Relaxed crystal structures

ThFe2GeSi (I4mm), relaxed in r2SCAN:
{"group": "I4mm", "cell": {"a": 4.086, "c": 10.207}, "sites": [["Th", "2a", 0, 0, 0.01], ["Fe", "4b", 0, 0.5, 0.2518], ["Ge", "2a", 0, 0, 0.3827], ["Si", "2a", 0, 0, 0.636]]}

Co7Ge (C2/m), relaxed in r2SCAN:
{"group": "C2/m", "cell": {"a": 4.882, "b": 7.979, "c": 4.696, "beta": 100.14}, "sites": [["Ge", "2a", 0, 0, 0], ["Co", "2b", 0, 0.5, 0], ["Co", "4i", 0.2536, 0, 0.4995], ["Co", "8j", 0.8771, 0.2486, 0.2529]]}
